Relaxed structures from a DFT study of the reaction O-H* + SiH2Me2 → O-SiHMe2* + H2 (first ligand exchange) on amorphous SiO2 with 4.1 OH per nm²

They can include metastable forms, forms that only their symmetry keeps from distorting, and reference structures, such as a clean host or a free molecule. Many lattices were held, and may come from another functional. Learned potentials proposed many of the starting structures, and made any amorphous part.

A free molecule (2 C, 8 H and 1 Si atoms), relaxed in r2SCAN+rVV10:
11
pbc="F F F"
Si -0.066 -0.56 -0.468
H 0.785 -1.78 -0.508
H -1.073 -0.689 -1.556
C -0.93 -0.453 1.184
H -0.206 -0.402 2.002
H -1.569 -1.322 1.357
H -1.559 0.44 1.238
C 0.989 0.952 -0.768
H 0.376 1.858 -0.785
H 1.52 0.889 -1.72
H 1.734 1.068 0.024

A slab (2 C, 20 H, 60 O and 30 Si atoms), relaxed in r2SCAN+rVV10 with the first 34 atoms held:
112
Lattice="12.0481 0 0 -0.1842 12.0409 0 0 0 27.5" pbc="T T F"
H 6.495 8.504 6
H 1.397 2.37 6.221
H 5.891 4.253 6.189
H 11.44 11.547 6.236
O 0.269 11.59 6.618
O 0.771 2.226 6.933
O 8.161 3.645 7.092
H 10.634 4.226 7.212
Si 6.606 3.958 7.436
Si 6.571 8.685 7.449
Si 0.771 0.764 7.654
O 7.192 10.182 7.744
H 2.94 4.14 7.884
Si 9.444 3.98 8.027
O 5.941 2.668 8.148
O 7.549 7.546 8.092
O 5.076 8.57 8.086
O 2.237 0.405 8.21
O 6.488 5.182 8.481
O 9.145 0.083 8.704
O 11.695 0.874 8.784
O 9.067 5.368 8.81
O 3.884 10.753 8.875
O 9.703 2.679 8.951
Si 7.654 6.183 8.968
Si 7.948 10.878 9
Si 3.326 0.06 9.346
Si 10.2 1.178 9.301
Si 4.285 9.267 9.312
O 8.806 9.659 9.647
O 2.968 8.441 9.835
O 6.863 11.426 10.101
O 5.329 9.28 10.562
O 2.308 11.819 10.685
Si 3.033 4.29 9.319
O 3.055 5.888 9.427
O 4.474 1.16 9.661
Si 5.365 2.51 9.662
O 4.394 3.744 9.997
O 1.822 3.568 10.121
O 7.342 6.414 10.541
Si 2.864 7.007 10.544
O 6.544 2.613 10.781
O 10.351 1.101 10.906
O 1.401 6.749 11.197
Si 9.168 9.489 11.226
O 11.759 3.275 11.526
O 10.631 10.064 11.527
Si 1.33 3.294 11.642
O 4.13 7.02 11.57
O 9.055 3.201 11.723
O 9.021 7.969 11.703
Si 7.081 11.509 11.706
Si 10.465 2.39 11.891
Si 4.979 8.378 11.913
Si 7.63 2.454 11.969
Si 7.7 7.062 11.98
Si 1.986 0.264 12.137
O 7.962 0.873 12.061
O 8.115 10.348 12.115
O 1.968 1.901 12.21
O 0.292 11.821 12.381
O 6.415 7.939 12.501
O 1.759 4.56 12.591
Si 1.172 6.088 12.663
O 5.808 11.394 12.703
Si 11.364 10.633 12.847
O 4.017 9.227 12.894
O 8.065 6.023 13.153
O 11.705 6.037 13.237
O 2.708 11.552 13.249
O 10.697 1.91 13.41
O 0.132 9.372 13.435
O 7.142 2.848 13.466
O 1.898 7.188 13.629
O 10.301 11.317 13.899
Si 3.328 10.227 13.967
H 4.684 4.299 14.45
Si 1.071 8.411 14.35
H 7.929 10.484 14.422
Si 5.864 11.383 14.355
Si 10.263 0.794 14.485
Si 8.358 6.438 14.723
Si 7.334 1.946 14.817
O 6.134 0.865 14.889
O 8.713 1.087 14.856
H 3.374 1.541 14.92
H 3.229 5.201 14.891
Si 11.446 6.182 14.865
O 8.321 8.045 14.884
O 2.235 9.423 14.87
O 7.081 10.454 14.884
O 4.501 10.758 14.938
H 7.501 8.543 14.995
O 9.878 6.014 15.103
H 1.821 2.344 15.181
C 4.124 4.719 15.292
O 0.045 7.623 15.341
C 2.73 1.993 15.678
H 11.895 4.167 15.745
O 0.228 5.047 15.675
O 7.313 5.722 15.709
O 11.221 1.055 15.765
H 7.32 4.753 15.798
H 4.747 5.488 15.754
O 7.252 2.955 16.085
H 2.446 1.21 16.387
H 11.157 0.477 16.528
Si 3.619 3.405 16.507
H 6.436 2.898 16.612
H 4.843 2.841 17.18
H 2.813 3.977 17.615

A slab (2 C, 20 H, 60 O and 30 Si atoms), relaxed in r2SCAN+rVV10 with the first 34 atoms held:
112
Lattice="12.0481 0 0 -0.1842 12.0409 0 0 0 27.5" pbc="T T F"
H 6.495 8.504 6
H 1.397 2.37 6.221
H 5.891 4.253 6.189
H 11.44 11.547 6.236
O 0.269 11.59 6.618
O 0.771 2.226 6.933
O 8.161 3.645 7.092
H 10.634 4.226 7.212
Si 6.606 3.958 7.436
Si 6.571 8.685 7.449
Si 0.771 0.764 7.654
O 7.192 10.182 7.744
H 2.94 4.14 7.884
Si 9.444 3.98 8.027
O 5.941 2.668 8.148
O 7.549 7.546 8.092
O 5.076 8.57 8.086
O 2.237 0.405 8.21
O 6.488 5.182 8.481
O 9.145 0.083 8.704
O 11.695 0.874 8.784
O 9.067 5.368 8.81
O 3.884 10.753 8.875
O 9.703 2.679 8.951
Si 7.654 6.183 8.968
Si 7.948 10.878 9
Si 3.326 0.06 9.346
Si 10.2 1.178 9.301
Si 4.285 9.267 9.312
O 8.806 9.659 9.647
O 2.968 8.441 9.835
O 6.863 11.426 10.101
O 5.329 9.28 10.562
O 2.308 11.819 10.685
Si 3.027 4.288 9.323
O 3.03 5.885 9.45
O 4.472 1.163 9.661
Si 5.366 2.513 9.665
O 4.394 3.75 9.995
O 1.822 3.554 10.124
O 7.333 6.416 10.537
Si 2.855 7.014 10.559
O 6.541 2.623 10.788
O 10.36 1.099 10.903
O 1.399 6.773 11.233
Si 9.174 9.495 11.223
O 11.759 3.273 11.535
O 10.643 10.055 11.515
Si 1.329 3.289 11.647
O 4.129 7.027 11.578
O 9.06 3.203 11.717
O 9.026 7.971 11.692
Si 7.087 11.51 11.711
Si 10.464 2.385 11.891
Si 4.977 8.387 11.917
O 7.981 0.873 12.028
Si 7.636 2.45 11.968
Si 7.701 7.077 11.962
Si 1.993 0.266 12.138
O 8.121 10.347 12.112
O 1.97 1.901 12.22
O 0.3 11.814 12.366
O 6.416 7.942 12.501
O 1.753 4.559 12.592
Si 1.167 6.083 12.687
O 5.827 11.416 12.729
Si 11.393 10.611 12.83
O 4.019 9.237 12.898
O 8.066 6.034 13.135
O 11.696 6.032 13.262
O 2.707 11.559 13.259
O 10.689 1.892 13.407
O 0.173 9.345 13.39
O 7.171 2.822 13.474
H 4.977 5.021 13.557
O 1.904 7.157 13.676
O 10.353 11.279 13.908
Si 3.332 10.237 13.975
Si 1.079 8.405 14.356
Si 5.872 11.407 14.387
Si 10.286 0.758 14.474
C 4.689 4.845 14.597
H 3.619 5.057 14.689
Si 8.364 6.458 14.693
H 7.967 10.693 14.698
O 8.716 0.956 14.813
Si 7.4 1.938 14.838
H 4.833 3.784 14.821
H 7.573 8.627 14.846
O 6.177 0.877 14.942
Si 11.429 6.195 14.887
O 8.356 8.056 14.882
O 2.24 9.421 14.876
O 7.063 10.431 14.912
O 4.503 10.77 14.944
O 9.853 6.001 15.131
O 0.016 7.649 15.34
H 5.407 7.358 15.436
O 7.282 5.663 15.609
H 11.945 4.179 15.736
O 0.215 5.087 15.723
O 11.228 1.054 15.758
Si 5.627 5.922 15.776
H 7.493 3.88 15.951
O 7.447 2.918 16.104
H 11.157 0.494 16.534
H 4.634 1.934 17.022
H 3.993 2.092 17.368
C 5.195 5.579 17.541
H 4.124 5.728 17.708
H 5.432 4.542 17.796
H 5.741 6.234 18.224

A slab (2 C, 20 H, 60 O and 30 Si atoms), relaxed in r2SCAN+rVV10 with the first 34 atoms held:
112
Lattice="12.0481 0 0 -0.1842 12.0409 0 0 0 27.5" pbc="T T F"
H 6.495 8.504 6
H 1.397 2.37 6.221
H 5.891 4.253 6.189
H 11.44 11.547 6.235
O 0.269 11.591 6.618
O 0.771 2.226 6.933
O 8.161 3.645 7.092
H 10.633 4.226 7.212
Si 6.606 3.958 7.436
Si 6.571 8.685 7.449
Si 0.771 0.764 7.654
O 7.192 10.182 7.743
H 2.94 4.14 7.884
Si 9.444 3.98 8.027
O 5.941 2.668 8.148
O 7.549 7.546 8.092
O 5.076 8.57 8.086
O 2.237 0.405 8.21
O 6.488 5.182 8.481
O 9.145 0.083 8.704
O 11.695 0.874 8.784
O 9.067 5.368 8.81
O 3.884 10.753 8.875
O 9.703 2.679 8.951
Si 7.654 6.183 8.968
Si 7.948 10.878 9
Si 3.326 0.06 9.347
Si 10.2 1.178 9.301
Si 4.285 9.267 9.312
O 8.806 9.659 9.647
O 2.968 8.441 9.835
O 6.863 11.426 10.101
O 5.329 9.28 10.562
O 2.308 11.819 10.685
Si 3.016 4.296 9.328
O 3.014 5.892 9.458
O 4.472 1.164 9.661
Si 5.366 2.515 9.669
O 4.383 3.747 9.993
O 1.804 3.592 10.148
O 7.32 6.418 10.537
Si 2.852 7.02 10.572
O 6.533 2.623 10.805
O 10.35 1.093 10.903
Si 9.197 9.474 11.216
O 1.408 6.782 11.276
O 10.682 10 11.499
O 11.731 3.276 11.556
O 4.134 7.028 11.579
Si 1.3 3.313 11.665
O 9.002 7.96 11.714
Si 7.107 11.491 11.705
O 9.046 3.18 11.777
Si 10.455 2.359 11.92
Si 4.961 8.402 11.913
O 7.963 0.863 12.047
Si 7.611 2.438 12.007
Si 7.656 7.082 11.966
Si 2.011 0.282 12.14
O 8.178 10.361 12.105
O 1.957 1.918 12.212
O 0.334 11.792 12.373
O 6.408 7.997 12.493
O 1.707 4.573 12.64
Si 1.188 6.124 12.749
O 5.861 11.324 12.722
Si 11.425 10.582 12.811
O 3.97 9.26 12.852
O 7.941 6.047 13.168
O 2.77 11.629 13.266
O 10.727 1.822 13.41
O 11.726 6.139 13.354
O 0.231 9.324 13.361
O 7.119 2.777 13.512
O 1.974 7.189 13.706
H 4.239 4.963 13.823
O 10.362 11.233 13.873
Si 3.375 10.284 13.958
Si 1.177 8.465 14.366
Si 5.956 11.284 14.375
Si 10.295 0.696 14.486
H 2.866 2.231 14.544
H 8.022 10.414 14.482
Si 8.252 6.457 14.725
O 9.716 7.18 14.745
O 8.748 0.991 14.836
Si 11.212 6.61 14.845
O 6.225 0.74 14.938
Si 7.369 1.877 14.869
C 4.417 5.121 14.891
O 2.288 9.507 14.884
O 7.143 10.277 14.858
O 4.578 10.684 14.94
H 5.4 4.701 15.129
H 4.457 6.196 15.079
H 7.051 8.339 15.145
O 7.128 7.398 15.372
O 0.163 7.766 15.425
C 3.058 2.431 15.601
H 1.77 4.848 15.621
O 8.375 5.101 15.621
O 11.221 0.792 15.809
H 4.012 1.964 15.861
Si 3.124 4.264 15.925
H 9.282 4.941 15.937
O 11.143 5.331 15.856
H -0.065 4.887 16.042
H 7.54 3.721 16.065
H 2.272 1.943 16.185
O 7.253 2.79 16.174
H 10.886 1.285 16.561
H 3.345 4.536 17.369

A slab (2 C, 20 H, 60 O and 30 Si atoms), relaxed in r2SCAN+rVV10 with the first 34 atoms held:
112
Lattice="12.0481 0 0 -0.1842 12.0409 0 0 0 27.5" pbc="T T F"
H 6.495 8.504 6
H 1.397 2.37 6.221
H 5.891 4.253 6.189
H 11.44 11.547 6.235
O 0.269 11.591 6.618
O 0.771 2.226 6.933
O 8.161 3.645 7.092
H 10.633 4.226 7.212
Si 6.606 3.958 7.436
Si 6.571 8.685 7.449
Si 0.771 0.764 7.654
O 7.192 10.182 7.743
H 2.94 4.14 7.884
Si 9.444 3.98 8.027
O 5.941 2.668 8.148
O 7.549 7.546 8.092
O 5.076 8.57 8.086
O 2.237 0.405 8.21
O 6.488 5.182 8.481
O 9.145 0.083 8.704
O 11.695 0.874 8.784
O 9.067 5.368 8.81
O 3.884 10.753 8.875
O 9.703 2.679 8.951
Si 7.654 6.183 8.968
Si 7.948 10.878 9
Si 3.326 0.06 9.347
Si 10.2 1.178 9.301
Si 4.285 9.267 9.312
O 8.806 9.659 9.647
O 2.968 8.441 9.835
O 6.863 11.426 10.101
O 5.329 9.28 10.562
O 2.308 11.819 10.685
Si 3.016 4.294 9.328
O 3.012 5.891 9.457
O 4.471 1.165 9.662
Si 5.367 2.516 9.67
O 4.385 3.748 9.992
O 1.806 3.587 10.147
O 7.323 6.42 10.537
Si 2.851 7.019 10.571
O 6.533 2.624 10.805
O 10.351 1.093 10.903
Si 9.196 9.475 11.216
O 1.408 6.783 11.276
O 10.68 10.006 11.502
O 11.731 3.276 11.551
O 4.136 7.026 11.577
Si 1.298 3.312 11.663
O 9.004 7.961 11.714
Si 7.107 11.492 11.705
O 9.045 3.181 11.776
Si 10.453 2.36 11.918
Si 4.963 8.399 11.911
O 7.963 0.863 12.044
Si 7.61 2.438 12.009
Si 7.659 7.081 11.967
Si 2.014 0.283 12.14
O 8.179 10.363 12.106
O 1.956 1.918 12.218
O 0.337 11.791 12.384
O 6.409 7.996 12.492
O 1.706 4.571 12.637
Si 1.189 6.122 12.749
O 5.862 11.321 12.723
O 3.969 9.257 12.849
Si 11.423 10.581 12.815
O 7.947 6.045 13.167
O 2.772 11.631 13.269
O 10.731 1.824 13.406
O 11.73 6.139 13.358
O 0.228 9.322 13.365
O 7.12 2.776 13.513
H 4.204 4.761 13.745
O 1.979 7.189 13.703
O 10.375 11.232 13.896
Si 3.379 10.282 13.955
Si 1.179 8.46 14.363
Si 5.96 11.283 14.377
Si 10.301 0.709 14.495
H 8.031 10.429 14.515
H 2.695 2.153 14.735
Si 8.256 6.45 14.727
O 9.719 7.179 14.747
O 8.755 1 14.832
C 4.424 4.985 14.793
O 6.23 0.738 14.938
Si 7.372 1.88 14.875
H 4.505 6.069 14.903
Si 11.213 6.604 14.85
O 2.283 9.513 14.881
O 7.143 10.272 14.86
O 4.58 10.682 14.939
H 5.4 4.55 15.029
H 7.057 8.331 15.149
O 7.128 7.388 15.37
O 0.167 7.764 15.425
H 1.799 4.872 15.631
O 8.379 5.091 15.617
C 2.99 2.415 15.755
O 11.153 0.9 15.855
Si 3.141 4.265 15.934
H 9.285 4.926 15.936
O 11.132 5.328 15.859
H 11.94 0.372 15.998
H 3.946 1.927 15.963
H 7.537 3.717 16.081
H 11.949 4.851 16.052
O 7.224 2.793 16.173
H 2.244 2.01 16.446
H 3.429 4.63 17.344

A slab (2 C, 20 H, 60 O and 30 Si atoms), relaxed in r2SCAN+rVV10 with the first 34 atoms held:
112
Lattice="12.0481 0 0 -0.1842 12.0409 0 0 0 27.5" pbc="T T F"
H 6.495 8.504 6
H 1.397 2.37 6.221
H 5.891 4.253 6.189
H 11.44 11.547 6.235
O 0.269 11.591 6.618
O 0.771 2.226 6.933
O 8.161 3.645 7.092
H 10.633 4.226 7.212
Si 6.606 3.958 7.436
Si 6.571 8.685 7.449
Si 0.771 0.764 7.654
O 7.192 10.182 7.743
H 2.94 4.14 7.884
Si 9.444 3.98 8.027
O 5.941 2.668 8.148
O 7.549 7.546 8.092
O 5.076 8.57 8.086
O 2.237 0.405 8.21
O 6.488 5.182 8.481
O 9.145 0.083 8.704
O 11.695 0.874 8.784
O 9.067 5.368 8.81
O 3.884 10.753 8.875
O 9.703 2.679 8.951
Si 7.654 6.183 8.968
Si 7.948 10.878 9
Si 3.326 0.06 9.347
Si 10.2 1.178 9.301
Si 4.285 9.267 9.312
O 8.806 9.659 9.647
O 2.968 8.441 9.835
O 6.863 11.426 10.101
O 5.329 9.28 10.562
O 2.308 11.819 10.685
Si 3.012 4.287 9.328
O 2.997 5.884 9.46
O 4.471 1.164 9.662
Si 5.366 2.516 9.67
O 4.383 3.748 9.991
O 1.805 3.567 10.143
O 7.323 6.418 10.537
Si 2.85 7.019 10.568
O 6.532 2.623 10.806
O 10.352 1.092 10.903
Si 9.196 9.475 11.216
O 1.402 6.799 11.27
O 10.681 10.004 11.502
O 11.733 3.27 11.563
O 4.137 7.022 11.569
Si 1.302 3.304 11.663
O 9.006 7.96 11.714
Si 7.104 11.488 11.707
O 9.044 3.177 11.779
Si 10.452 2.355 11.922
Si 4.963 8.395 11.908
O 7.962 0.859 12.04
Si 7.609 2.433 12.01
Si 7.661 7.081 11.966
Si 2.015 0.276 12.145
O 8.177 10.359 12.106
O 1.958 1.913 12.229
O 0.34 11.781 12.391
O 6.409 7.993 12.49
O 1.716 4.579 12.614
Si 1.183 6.121 12.732
O 5.859 11.317 12.726
O 3.965 9.245 12.848
Si 11.421 10.574 12.82
O 7.948 6.045 13.167
O 11.72 6.122 13.336
O 2.777 11.618 13.265
O 10.719 1.819 13.412
O 0.216 9.307 13.371
O 7.118 2.767 13.515
O 1.969 7.168 13.709
O 10.369 11.23 13.89
Si 3.371 10.266 13.955
H 3.827 3.052 14.118
Si 1.167 8.443 14.369
Si 5.949 11.277 14.38
Si 10.284 0.7 14.498
H 8.027 10.447 14.556
Si 8.247 6.448 14.729
O 8.731 0.963 14.824
Si 11.202 6.575 14.832
O 9.715 7.172 14.758
O 6.208 0.735 14.94
Si 7.362 1.865 14.874
O 2.274 9.496 14.879
O 7.131 10.27 14.869
O 4.572 10.664 14.94
H 0.911 3.406 15.051
H 7.042 8.328 15.14
C 3.666 3.327 15.164
H 3.726 4.417 15.238
O 7.117 7.387 15.366
O 0.156 7.729 15.422
H 1.845 1.269 15.465
O 8.359 5.093 15.624
H 11.777 4.559 15.69
Si 2.025 2.721 15.788
H 4.482 2.905 15.758
O 11.131 5.272 15.809
H 0.006 0.724 15.866
O 11.106 0.892 15.876
H 9.272 4.913 15.913
H 7.521 3.711 16.069
O 7.243 2.777 16.176
C 1.779 2.984 17.613
H 0.8 2.622 17.94
H 1.85 4.044 17.872
H 2.544 2.451 18.184

A slab (2 C, 20 H, 60 O and 30 Si atoms), relaxed in r2SCAN+rVV10 with the first 34 atoms held:
112
Lattice="12.0481 0 0 -0.1842 12.0409 0 0 0 27.5" pbc="T T F"
H 6.495 8.504 6
H 1.397 2.37 6.221
H 5.891 4.253 6.189
H 11.44 11.547 6.236
O 0.269 11.59 6.618
O 0.771 2.226 6.933
O 8.161 3.645 7.092
H 10.634 4.226 7.212
Si 6.606 3.958 7.436
Si 6.571 8.685 7.449
Si 0.771 0.764 7.654
O 7.192 10.182 7.744
H 2.94 4.14 7.884
Si 9.444 3.98 8.027
O 5.941 2.668 8.148
O 7.549 7.546 8.092
O 5.076 8.57 8.086
O 2.237 0.405 8.21
O 6.488 5.182 8.481
O 9.145 0.083 8.704
O 11.695 0.874 8.784
O 9.067 5.368 8.81
O 3.884 10.753 8.875
O 9.703 2.679 8.951
Si 7.654 6.183 8.968
Si 7.948 10.878 9
Si 3.326 0.06 9.346
Si 10.2 1.178 9.301
Si 4.285 9.267 9.312
O 8.806 9.659 9.647
O 2.968 8.441 9.835
O 6.863 11.426 10.101
O 5.329 9.28 10.562
O 2.308 11.819 10.685
Si 3.018 4.295 9.327
O 3.015 5.892 9.456
O 4.472 1.164 9.661
Si 5.367 2.515 9.671
O 4.385 3.748 9.992
O 1.807 3.588 10.145
O 7.321 6.418 10.537
Si 2.852 7.019 10.57
O 6.53 2.622 10.811
O 10.355 1.097 10.903
Si 9.195 9.473 11.216
O 1.408 6.783 11.275
O 11.731 3.286 11.545
O 10.68 10.001 11.501
O 4.135 7.026 11.578
Si 1.299 3.312 11.66
O 9.002 7.959 11.715
Si 7.108 11.493 11.704
O 9.045 3.184 11.771
Si 10.455 2.369 11.912
Si 4.962 8.4 11.912
O 7.971 0.861 12.038
Si 7.614 2.435 12.009
Si 7.657 7.08 11.967
Si 2.009 0.28 12.14
O 8.174 10.358 12.106
O 1.95 1.916 12.21
O 0.332 11.787 12.378
O 6.408 7.995 12.493
O 1.709 4.571 12.634
Si 1.189 6.121 12.747
O 5.862 11.33 12.723
Si 11.422 10.578 12.816
O 3.971 9.258 12.851
O 7.943 6.045 13.169
O 2.769 11.626 13.264
O 10.733 1.837 13.403
O 11.727 6.136 13.352
O 0.224 9.319 13.368
O 7.137 2.764 13.52
O 1.976 7.187 13.702
H 4.232 4.9 13.808
O 10.358 11.229 13.881
Si 3.374 10.281 13.957
Si 1.177 8.458 14.365
Si 5.957 11.282 14.376
Si 10.313 0.711 14.474
H 8.016 10.408 14.461
H 2.927 2.18 14.553
Si 8.252 6.451 14.727
O 9.717 7.177 14.747
O 8.759 0.96 14.827
Si 11.211 6.599 14.844
O 7.142 10.268 14.85
O 6.235 0.733 14.949
Si 7.388 1.862 14.877
C 4.413 5.048 14.877
O 2.284 9.506 14.882
O 4.577 10.684 14.939
H 5.385 4.603 15.114
H 4.482 6.122 15.068
H 7.048 8.33 15.139
O 7.128 7.392 15.373
O 0.163 7.757 15.424
C 3.027 2.391 15.621
H 1.756 4.819 15.57
O 8.374 5.095 15.622
O 11.282 0.949 15.748
O 11.126 5.318 15.848
Si 3.097 4.229 15.91
H 9.285 4.924 15.924
H 3.949 1.915 15.967
H 11.939 4.82 16.009
H 2.183 1.924 16.136
H 7.562 3.706 16.074
O 7.276 2.774 16.18
H 11.168 0.404 16.529
H 3.298 4.529 17.352

A slab (12 H, 60 O and 29 Si atoms), relaxed in r2SCAN+rVV10 with the first 34 atoms held:
101
Lattice="12.0481 0 0 -0.1842 12.0409 0 0 0 27.5" pbc="T T F"
H 6.495 8.504 6
H 1.397 2.37 6.221
H 5.891 4.253 6.189
H 11.44 11.547 6.236
O 0.269 11.59 6.618
O 0.771 2.226 6.933
O 8.161 3.645 7.092
H 10.634 4.226 7.212
Si 6.606 3.958 7.436
Si 6.571 8.685 7.449
Si 0.771 0.764 7.654
O 7.192 10.182 7.744
H 2.94 4.14 7.884
Si 9.444 3.98 8.027
O 5.941 2.668 8.148
O 7.549 7.546 8.092
O 5.076 8.57 8.086
O 2.237 0.405 8.21
O 6.488 5.182 8.481
O 9.145 0.083 8.704
O 11.695 0.874 8.784
O 9.067 5.368 8.81
O 3.884 10.753 8.875
O 9.703 2.679 8.951
Si 7.654 6.183 8.968
Si 7.948 10.878 9
Si 3.326 0.06 9.346
Si 10.2 1.178 9.301
Si 4.285 9.267 9.312
O 8.806 9.659 9.647
O 2.968 8.441 9.835
O 6.863 11.426 10.101
O 5.329 9.28 10.562
O 2.308 11.819 10.685
Si 3.026 4.29 9.322
O 3.038 5.887 9.444
O 4.473 1.161 9.66
Si 5.364 2.512 9.664
O 4.39 3.746 9.994
O 1.816 3.566 10.124
O 7.338 6.414 10.543
Si 2.859 7.013 10.556
O 6.542 2.622 10.782
O 10.364 1.104 10.903
O 1.404 6.767 11.23
Si 9.171 9.494 11.225
O 11.757 3.282 11.544
O 10.642 10.051 11.518
Si 1.328 3.298 11.648
O 4.131 7.028 11.577
O 9.057 3.207 11.716
O 9.017 7.973 11.707
Si 7.088 11.513 11.71
Si 10.462 2.39 11.892
Si 4.972 8.39 11.915
O 7.985 0.875 12.023
Si 7.634 2.451 11.966
Si 7.689 7.079 11.97
Si 1.991 0.272 12.135
O 8.121 10.349 12.111
O 1.966 1.905 12.214
O 0.3 11.815 12.365
O 6.411 7.953 12.507
O 1.764 4.56 12.596
Si 1.185 6.087 12.69
O 5.825 11.42 12.725
Si 11.393 10.612 12.83
O 4.012 9.244 12.891
O 8.044 6.055 13.17
O 11.715 6.036 13.27
O 2.709 11.572 13.259
O 10.68 1.896 13.408
O 0.177 9.348 13.391
O 7.16 2.819 13.467
O 1.918 7.172 13.668
O 10.355 11.28 13.91
Si 3.333 10.248 13.969
Si 1.093 8.414 14.354
Si 5.871 11.416 14.382
Si 10.282 0.759 14.474
Si 8.373 6.495 14.707
O 8.71 0.95 14.812
Si 7.397 1.942 14.835
H 7.58 8.686 14.831
H 7.966 10.767 14.771
O 6.174 0.88 14.941
Si 11.45 6.21 14.893
O 2.245 9.437 14.876
O 7.067 10.444 14.906
O 4.508 10.768 14.939
O 8.328 8.08 14.964
O 9.871 6.059 15.125
O 0.043 7.659 15.35
O 7.311 5.654 15.636
H 11.937 4.183 15.731
O 0.204 5.091 15.743
O 11.225 1.053 15.758
H 7.376 3.894 15.901
O 7.479 2.939 16.082
H 11.222 0.442 16.496
H 7.141 6.028 16.506

A slab (2 C, 18 H, 60 O and 30 Si atoms), relaxed in r2SCAN+rVV10 with the first 34 atoms held:
110
Lattice="12.0481 0 0 -0.1842 12.0409 0 0 0 27.5" pbc="T T F"
H 6.495 8.504 6
H 1.397 2.37 6.221
H 5.891 4.253 6.189
H 11.44 11.547 6.235
O 0.269 11.591 6.618
O 0.771 2.226 6.933
O 8.161 3.645 7.092
H 10.633 4.226 7.212
Si 6.606 3.958 7.436
Si 6.571 8.685 7.449
Si 0.771 0.764 7.654
O 7.192 10.182 7.743
H 2.94 4.14 7.884
Si 9.444 3.98 8.027
O 5.941 2.668 8.148
O 7.549 7.546 8.092
O 5.076 8.57 8.086
O 2.237 0.405 8.21
O 6.488 5.182 8.481
O 9.145 0.083 8.704
O 11.695 0.874 8.784
O 9.067 5.368 8.81
O 3.884 10.753 8.875
O 9.703 2.679 8.951
Si 7.654 6.183 8.968
Si 7.948 10.878 9
Si 3.326 0.06 9.347
Si 10.2 1.178 9.301
Si 4.285 9.267 9.312
O 8.806 9.659 9.647
O 2.968 8.441 9.835
O 6.863 11.426 10.101
O 5.329 9.28 10.562
O 2.308 11.819 10.685
Si 3.018 4.295 9.33
O 3.008 5.891 9.459
O 4.47 1.166 9.661
Si 5.367 2.516 9.671
O 4.389 3.752 9.989
O 1.814 3.587 10.159
O 7.324 6.417 10.538
Si 2.852 7.02 10.573
O 6.527 2.62 10.815
O 10.356 1.094 10.901
Si 9.199 9.473 11.215
O 1.409 6.786 11.282
O 10.687 9.998 11.495
O 11.733 3.281 11.55
O 4.137 7.027 11.577
Si 1.301 3.311 11.674
O 9.008 7.958 11.711
Si 7.111 11.491 11.706
O 9.043 3.187 11.756
Si 10.451 2.369 11.905
Si 4.965 8.399 11.91
O 7.974 0.861 12.036
Si 7.616 2.435 12.009
Si 7.661 7.083 11.966
Si 2.012 0.28 12.141
O 8.18 10.359 12.104
O 1.95 1.915 12.23
O 0.337 11.786 12.384
O 6.412 8 12.487
O 1.697 4.571 12.652
Si 1.183 6.121 12.749
O 5.867 11.331 12.728
Si 11.428 10.571 12.812
O 3.971 9.255 12.851
O 7.946 6.056 13.175
O 2.772 11.624 13.266
O 10.71 1.835 13.397
O 11.717 6.135 13.351
O 0.235 9.312 13.357
O 7.159 2.762 13.527
O 1.97 7.173 13.72
O 10.365 11.217 13.876
Si 3.378 10.276 13.957
Si 1.175 8.454 14.37
Si 5.96 11.29 14.382
Si 10.321 0.693 14.472
H 8.034 10.452 14.548
Si 8.237 6.484 14.732
O 8.77 0.935 14.834
Si 11.192 6.608 14.837
O 9.706 7.208 14.751
Si 7.411 1.857 14.882
O 2.285 9.504 14.884
O 7.138 10.273 14.863
O 4.578 10.687 14.938
O 6.243 0.742 14.953
H 7.044 8.375 15.131
O 7.109 7.432 15.355
O 0.151 7.759 15.423
H 2.345 0.791 15.491
H 0.47 3.06 15.543
O 8.348 5.141 15.646
H 11.725 4.583 15.744
O 11.271 0.864 15.751
O 11.102 5.32 15.836
H 9.263 4.974 15.936
H 7.562 3.72 16.06
O 7.347 2.772 16.186
Si 0.339 1.859 16.443
C 1.981 1.014 16.498
H 2.73 1.647 16.983
H 1.925 0.073 17.054
H 10.77 2.869 18.004
C 11.755 2.401 18.095
H 0.384 3.121 18.564
H 11.655 1.546 18.769
